Relaxed structures from a DFT study of these cases:
- Pt in place of one Mo atom in the top plane of the Mo(111) surface
- Pt in place of one Mo atom 0.7 Å below the Mo(111) surface
- Pt in place of one Mo atom 2.5 Å below the Mo(111) surface
- Pt in place of one Mo atom 5.2 Å below the Mo(111) surface

They can include metastable forms, forms that only their symmetry keeps from distorting, and reference structures, such as a clean host or a free molecule. Many lattices were held, and may come from another functional. Learned potentials proposed many of the starting structures, and made any amorphous part.

A slab (35 Mo and 1 Pt atoms), relaxed in rev-vdW-DF2 with the first 9 atoms held:
36
Lattice="7.7127 0 0 -3.8564 6.6794 0 0 0 23.5" pbc="T T F"
Mo 2.571 0 5.5
Mo -1.286 2.227 5.5
Mo 2.571 4.453 5.5
Mo 5.142 0 6.409
Mo 1.286 2.227 6.409
Mo -2.571 4.453 6.409
Mo 0 0 7.318
Mo 3.856 2.227 7.318
Mo 0 4.453 7.318
Mo 2.571 0 8.08
Mo -1.286 2.226 8.081
Mo 2.571 4.453 8.08
Mo 5.142 0 9.054
Mo 1.286 2.227 9.054
Mo -2.571 4.453 9.054
Mo 0 0 9.958
Mo 3.856 2.226 9.959
Mo 0 4.453 9.959
Mo -1.279 2.226 10.89
Mo 2.568 4.458 10.89
Mo -1.289 6.674 10.89
Mo 1.273 2.226 11.818
Mo -2.565 4.464 11.818
Mo 1.292 6.669 11.818
Mo 3.856 2.227 12.645
Mo 0 0 12.711
Mo 0 4.453 12.711
Mo 2.585 0.024 13.674
Mo 6.4 2.226 13.674
Mo 2.585 4.429 13.674
Mo 1.236 2.226 14.447
Mo -2.546 4.496 14.448
Mo 1.31 6.637 14.448
Mo 0 0 15.168
Pt 3.855 2.226 15.196
Mo 0 4.453 15.168

A slab (35 Mo and 1 Pt atoms), relaxed in rev-vdW-DF2 with the first 9 atoms held:
36
Lattice="7.7127 0 0 -3.8564 6.6794 0 0 0 23.5" pbc="T T F"
Mo 2.571 0 5.5
Mo -1.286 2.227 5.5
Mo 2.571 4.453 5.5
Mo 5.142 0 6.409
Mo 1.286 2.227 6.409
Mo -2.571 4.453 6.409
Mo 0 0 7.318
Mo 3.856 2.227 7.318
Mo 0 4.453 7.318
Mo 2.575 0 8.074
Mo 6.425 2.223 8.074
Mo 2.569 4.457 8.074
Mo 5.142 0 9.043
Mo 1.286 2.226 9.06
Mo -2.571 4.453 9.06
Mo 0.024 0 9.957
Mo 3.844 2.247 9.957
Mo -0.012 4.432 9.957
Mo 2.569 0 10.898
Mo -1.284 2.228 10.898
Mo 2.572 4.451 10.898
Mo 5.142 0 11.657
Mo 1.286 2.227 11.838
Mo -2.571 4.453 11.838
Mo 7.658 0 12.708
Mo 3.884 2.18 12.708
Mo 0.027 4.5 12.708
Mo 2.488 0 13.768
Mo -1.243 2.298 13.768
Mo 2.612 4.382 13.767
Pt 5.141 0.001 14.25
Mo 1.286 2.227 14.489
Mo -2.571 4.453 14.489
Mo 0.045 0 15.162
Mo 3.833 2.267 15.162
Mo -0.022 4.413 15.161

A slab (35 Mo and 1 Pt atoms), relaxed in rev-vdW-DF2 with the first 9 atoms held:
36
Lattice="7.7127 0 0 -3.8564 6.6794 0 0 0 23.5" pbc="T T F"
Mo 2.571 0 5.5
Mo -1.286 2.227 5.5
Mo 2.571 4.453 5.5
Mo 5.142 0 6.409
Mo 1.286 2.227 6.409
Mo -2.571 4.453 6.409
Mo 0 0 7.318
Mo 3.856 2.227 7.318
Mo 0 4.453 7.318
Mo -1.284 2.229 8.083
Mo 2.568 4.453 8.083
Mo -1.284 6.677 8.083
Mo 5.151 0.017 9.067
Mo 1.295 2.21 9.067
Mo 5.122 4.453 9.066
Mo 0 4.453 9.911
Mo 0 0 9.961
Mo 3.856 2.226 9.96
Mo -1.261 2.269 10.924
Mo 2.522 4.453 10.924
Mo -1.261 6.637 10.924
Mo 5.166 0.041 11.802
Mo 1.31 2.185 11.802
Mo 5.094 4.453 11.801
Pt -0.002 4.452 12.632
Mo 0 0 12.709
Mo 3.856 2.226 12.709
Mo 2.558 0.023 13.75
Mo 2.597 4.453 13.75
Mo 6.414 2.203 13.751
Mo 1.252 2.285 14.424
Mo -2.501 4.453 14.423
Mo 1.252 6.621 14.425
Mo 3.857 2.227 15.144
Mo -3.855 6.678 15.143
Mo 0.003 4.454 15.299

A slab (35 Mo and 1 Pt atoms), relaxed in rev-vdW-DF2 with the first 9 atoms held:
36
Lattice="7.7127 0 0 -3.8564 6.6794 0 0 0 23.5" pbc="T T F"
Mo 2.571 0 5.5
Mo -1.286 2.227 5.5
Mo 2.571 4.453 5.5
Mo 5.142 0 6.409
Mo 1.286 2.227 6.409
Mo -2.571 4.453 6.409
Mo 0 0 7.318
Mo 3.856 2.227 7.318
Mo 0 4.453 7.318
Mo 2.586 0.027 8.094
Mo 6.396 2.226 8.094
Mo 2.586 4.426 8.094
Mo 1.245 2.226 9.029
Mo -2.551 4.487 9.029
Mo 1.305 6.645 9.029
Mo 0 0 9.964
Pt 3.855 2.227 10
Mo 0 4.453 9.963
Mo -1.233 2.227 10.901
Mo 2.545 4.499 10.902
Mo -1.312 6.634 10.901
Mo 5.118 0.042 11.786
Mo 1.333 2.226 11.786
Mo 5.118 4.412 11.786
Mo 0 0 12.703
Mo 0 4.453 12.703
Mo 3.856 2.226 12.772
Mo -1.269 2.227 13.675
Mo 2.562 4.468 13.675
Mo -1.294 6.665 13.675
Mo 1.279 2.227 14.428
Mo -2.568 4.459 14.428
Mo 1.288 6.674 14.428
Mo 0 0 15.158
Mo 3.856 2.227 15.177
Mo 0 4.453 15.159
